Relaxed point defects in Rh3Al5O12 (R3)

Each is one defect in a periodic cell, named by the atoms that it adds and removes. Nearby atoms may have rearranged, and its site needn't be the most stable one. Unless it was free, the lattice is the bulk crystal's, which may come from another functional.

One interstitial Li atom (Al20LiO48Rh12, atomic moments summing to 1 μB), loosely relaxed in r2SCAN:
81
Lattice="-9.8308 0 0 -4.9154 -8.5138 0 -4.9154 -2.8379 8.8955" pbc="T T T"
Li -7.389 -4.259 0.036
Al -12.288 -7.091 0.233
Al -7.383 -7.129 0.247
Al -9.855 -2.829 0.246
Al -4.901 -2.815 0.244
O -8.31 -5.795 1.149
O -12.929 -8.574 1.178
O -8.012 -8.588 1.185
O -10.688 -6.911 1.176
O -5.781 -6.903 1.185
O -13.267 -5.803 1.186
O -10.47 -4.321 1.173
O -5.598 -4.298 1.173
O -8.234 -2.685 1.158
O -3.316 -2.645 1.185
O -10.803 -1.546 1.183
O -5.884 -1.546 1.174
Rh -14.747 -8.516 2.085
Rh -9.831 -8.517 2.083
Rh -12.292 -4.253 2.081
Rh -7.358 -4.272 2.229
Al -9.814 -5.671 2.498
Al -4.926 -5.679 2.541
Al -7.37 -1.44 2.515
Al -2.456 -1.418 2.528
O -6.482 -8.558 3.426
O -11.401 -8.547 3.383
O -13.988 -7.141 3.397
O -9.064 -7.131 3.398
O -11.467 -5.593 3.383
O -4.04 -4.28 3.405
O -11.536 -2.887 3.414
O -9.02 -1.352 3.402
O -4.095 -1.333 3.422
O -6.499 -5.646 3.518
O -8.949 -4.308 3.455
O -6.603 -2.802 3.515
Al -12.284 -7.094 4.144
Al -9.829 -2.84 4.245
Al -7.368 -7.103 4.258
Al -4.912 -2.823 4.258
Al -14.758 -8.522 4.734
Al -9.825 -8.516 4.724
Al -12.29 -4.244 4.729
Al -7.357 -4.253 4.798
O -15.363 -10.046 5.535
O -13.105 -8.297 5.481
O -8.214 -8.264 5.537
O -10.847 -7.207 5.479
O -12.914 -5.787 5.479
O -10.665 -4.027 5.538
O -13.306 -2.966 5.539
O -10.427 -10.02 5.564
O -15.758 -7.238 5.565
O -7.988 -5.78 5.571
O -5.736 -4.016 5.578
O -8.392 -2.965 5.569
Rh -17.217 -9.915 6.475
Rh -12.287 -9.929 6.478
Rh -14.74 -5.676 6.477
Rh -9.843 -5.684 6.477
Al -12.292 -7.097 6.676
Al -7.379 -7.093 6.874
Al -9.843 -2.838 6.867
Al -4.913 -2.827 6.873
O -13.773 -10.091 7.821
O -8.874 -10.061 7.833
O -16.629 -8.563 7.82
O -11.661 -8.522 7.791
O -13.842 -6.929 7.781
O -8.975 -6.891 7.835
O -11.373 -5.844 7.786
O -6.393 -5.819 7.825
O -14.134 -4.311 7.824
O -9.23 -4.324 7.823
O -11.419 -2.605 7.812
O -6.509 -2.625 7.831
Rh -14.758 -8.535 8.706
Rh -9.835 -8.513 8.734
Rh -7.377 -4.26 8.726
Rh -12.301 -4.243 8.711

One interstitial Li atom (Al55LiO132Rh33, charge +1), loosely relaxed in r2SCAN:
221
Lattice="9.8308 -8.5138 0 -9.8308 -2.8379 8.8955 -2.4577 -9.9327 -8.8955" pbc="T T T"
O 6.517 -16.833 -7.722
O 3.954 -15.735 -7.714
O 1.829 -14.247 -7.719
O -0.852 -12.584 -7.729
O -0.632 -9.991 -7.724
Rh 0.005 -14.192 -6.826
Rh 4.914 -14.188 -6.805
Rh -2.456 -9.928 -6.826
Al 2.461 -15.609 -6.377
Al 7.373 -15.609 -6.374
Al 0.013 -11.351 -6.392
O 3.21 -17.072 -5.482
O 0.814 -15.529 -5.488
O 5.728 -15.527 -5.483
O -1.568 -14.231 -5.518
O 3.349 -14.224 -5.482
O 0.762 -12.816 -5.5
O 5.675 -12.807 -5.487
O -1.638 -11.27 -5.518
O 3.268 -11.271 -5.479
O -4.027 -9.959 -5.5
O 0.893 -9.967 -5.488
O -1.703 -8.558 -5.488
Al -2.458 -12.771 -4.762
Al -0.001 -17.029 -4.664
Al 4.913 -17.029 -4.664
Al 2.455 -12.772 -4.661
Al 0.002 -8.515 -4.662
Al 7.372 -12.781 -4.643
Al 2.455 -18.446 -4.154
Al 0.01 -14.196 -4.181
Al -2.459 -9.919 -4.181
Al 4.909 -14.194 -4.147
Al 2.456 -9.931 -4.148
Al 0.001 -5.679 -4.144
O -0.826 -18.208 -3.358
O 1.439 -17.146 -3.361
O -0.618 -15.711 -3.368
O 4.298 -15.724 -3.357
O -3.278 -13.972 -3.427
O 1.626 -13.955 -3.362
O 6.541 -13.961 -3.357
O -5.924 -12.892 -3.369
O -1.007 -12.88 -3.427
O 3.892 -12.894 -3.358
O -7.983 -11.461 -3.36
O -3.09 -11.459 -3.428
O 1.837 -11.459 -3.355
O -5.745 -9.706 -3.356
O -0.832 -9.708 -3.369
O 4.083 -9.697 -3.352
O -3.479 -8.641 -3.363
O 1.437 -8.638 -3.358
O -0.618 -7.211 -3.359
O -1.019 -4.388 -3.35
O 6.76 -11.471 -3.339
Rh 0.004 -19.862 -2.42
Rh -2.46 -15.603 -2.431
Rh 2.455 -15.603 -2.418
Rh -0.002 -11.356 -2.431
Rh 4.91 -11.353 -2.413
Rh -4.912 -11.349 -2.432
Rh -2.465 -7.1 -2.419
Rh 2.458 -7.095 -2.418
Al -2.459 -12.77 -2.245
Al 0 -17.023 -2.042
Al -7.369 -12.769 -2.041
Al 2.455 -12.772 -2.035
Al -4.921 -8.514 -2.035
Al -0.003 -8.516 -2.041
Al 4.913 -8.512 -2.022
Al -2.459 -4.264 -2.021
O -1.486 -20.001 -1.074
O 0.626 -18.496 -1.079
O -1.591 -16.817 -1.08
O -3.944 -15.742 -1.073
O 0.961 -15.741 -1.075
O -6.738 -14.245 -1.077
O -1.831 -14.196 -1.117
O 3.076 -14.243 -1.071
O -8.955 -12.569 -1.079
O -4.006 -12.6 -1.119
O 0.859 -12.572 -1.073
O 5.778 -12.578 -1.072
O -6.396 -11.492 -1.079
O -1.538 -11.515 -1.119
O 3.417 -11.495 -1.074
O -4.291 -9.995 -1.074
O 0.615 -9.999 -1.078
O 5.536 -9.991 -1.072
O -6.51 -8.312 -1.075
O -1.597 -8.326 -1.077
O 3.323 -8.317 -1.072
O -3.955 -7.243 -1.073
O 0.963 -7.242 -1.079
O 5.883 -7.232 -1.073
O -1.837 -5.742 -1.073
O 3.084 -5.734 -1.075
O 0.87 -4.065 -1.078
O -1.491 -2.98 -1.075
Rh -2.458 -18.446 -0.172
Rh -9.826 -14.187 -0.177
Rh -4.915 -14.189 -0.172
Rh 0.001 -14.19 -0.171
Rh -7.375 -9.926 -0.171
Rh -2.46 -9.933 -0.172
Rh 2.46 -9.935 -0.17
Rh 7.372 -9.932 -0.176
Rh -4.919 -5.681 -0.169
Rh 0 -5.68 -0.176
Rh 4.918 -5.674 -0.17
Li -2.456 -12.772 0.005
Al -7.369 -15.609 0.234
Al -2.453 -15.648 0.234
Al 2.457 -15.607 0.237
Al 4.912 -11.354 0.235
Al -9.828 -11.348 0.233
Al -4.952 -11.332 0.235
Al 0.033 -11.329 0.235
Al -2.461 -7.098 0.235
Al 2.46 -7.096 0.233
Al 7.372 -7.093 0.234
Al 0.002 -2.84 0.227
O -0.962 -18.572 1.179
O -3.097 -17.092 1.184
O -5.764 -15.409 1.184
O -0.862 -15.419 1.178
O -8.329 -14.314 1.172
O -3.376 -14.293 1.166
O 1.482 -14.316 1.185
O -5.546 -12.827 1.177
O -0.68 -12.805 1.165
O 4.277 -12.835 1.182
O -8.229 -11.161 1.179
O -3.318 -11.215 1.166
O 1.605 -11.164 1.185
O -5.884 -10.054 1.185
O -0.963 -10.067 1.177
O 3.95 -10.059 1.178
O -8.013 -8.574 1.178
O -3.091 -8.587 1.184
O 1.82 -8.576 1.179
O 6.734 -8.573 1.174
O -5.778 -6.909 1.184
O -0.859 -6.913 1.173
O 4.058 -6.903 1.179
O -3.426 -5.813 1.178
O 1.495 -5.808 1.172
O -0.641 -4.32 1.168
O -3.319 -2.649 1.172
O -0.96 -1.543 1.167
Rh -7.372 -12.768 2.086
Rh 2.458 -12.772 2.092
Rh -9.83 -8.516 2.09
Rh -4.915 -8.514 2.092
Rh 0.001 -8.514 2.087
Rh 4.913 -8.512 2.085
Rh -2.462 -4.261 2.071
Rh -2.457 -12.77 2.207
Al -4.928 -14.191 2.531
Al 0.008 -14.201 2.532
Al -7.376 -9.931 2.524
Al -2.452 -9.92 2.531
Al 2.46 -9.931 2.523
Al -4.918 -5.679 2.521
Al -0.005 -5.687 2.503
Al -2.465 -1.409 2.504
O -1.568 -17.064 3.415
O 0.881 -12.804 3.408
O -6.62 -11.393 3.416
O 3.211 -11.396 3.413
O -9.018 -9.853 3.414
O -4.097 -9.862 3.408
O 0.816 -9.853 3.415
O 5.729 -9.852 3.408
O -6.481 -8.549 3.414
O -1.564 -8.547 3.418
O 3.348 -8.549 3.414
O -9.076 -7.141 3.418
O -4.161 -7.14 3.414
O 0.753 -7.141 3.408
O -6.56 -5.597 3.416
O -1.649 -5.603 3.396
O -4.025 -4.293 3.409
O -1.709 -2.879 3.377
O -1.623 -14.116 3.454
O -4.04 -12.821 3.454
O -1.709 -11.374 3.453
Al -7.371 -7.096 4.242
Al -2.456 -7.092 4.235
Al -4.915 -2.835 4.232
Al -4.922 -11.345 4.253
Al 0.01 -11.348 4.251
Al 0.004 -8.512 4.746
Al -7.366 -4.258 4.75
Al -2.469 -4.262 4.715
Al -2.457 -12.771 4.818
Al -4.913 -8.509 4.75
O 1.447 -11.475 5.537
O -5.526 -10.038 5.539
O -0.607 -10.038 5.543
O -8.197 -8.281 5.538
O -3.279 -8.276 5.537
O -5.93 -7.214 5.539
O -1.01 -7.213 5.54
O -7.985 -5.786 5.538
O -3.066 -5.783 5.533
O -5.733 -4.022 5.536
O -0.819 -12.532 5.555
O -3.48 -11.472 5.556
Rh -2.454 -9.928 6.482
Rh -9.828 -5.679 6.48
Rh -4.908 -5.677 6.476
Al 0.006 -11.348 6.871
Al -7.368 -7.095 6.864
Al -2.456 -7.093 6.861
O -1.587 -11.151 7.823
O -1.83 -8.564 7.82
O -4.04 -6.895 7.822
O -6.4 -5.815 7.819
O -9.2 -4.314 7.818
